Relaxed crystal structures

CsAlTe2 (C2/c), relaxed in HSE06:
{"group": "C2/c", "cell": {"a": 8.464, "b": 13.441, "c": 6.577, "beta": 113.55}, "sites": [["Cs", "4e", 0, 0.3639, 0.25], ["Al", "4e", 0, -0.0031, 0.25], ["Te", "8f", 0.1858, 0.1077, 0.1012]]}

KAlSe2 (I4/mcm), relaxed in HSE06:
{"group": "I4/mcm", "cell": {"a": 8.125, "c": 6.439}, "sites": [["K", "4a", 0, 0, 0.25], ["Al", "4b", 0, 0.5, 0.25], ["Se", "8h", 0.1568, 0.6568, 0]]}

CsAlTe2 (C2/c), relaxed in HSE06:
{"group": "C2/c", "cell": {"a": 12.034, "b": 12.035, "c": 18.085, "beta": 99.59}, "sites": [["Cs", "8f", 0.0374, 0.1869, 0.3977], ["Cs", "8f", 0.2143, 0.4377, 0.1069], ["Al", "8f", 0.1033, 0.1896, 0.6705], ["Al", "8f", 0.143, 0.4358, 0.8296], ["Te", "4e", 0, 0.4306, 0.25], ["Te", "4e", 0, 0.944, 0.25], ["Te", "8f", 0.0424, 0.3128, 0.9201], ["Te", "8f", 0.2084, 0.0628, 0.5835], ["Te", "8f", 0.2433, 0.1874, 0.2498]]}
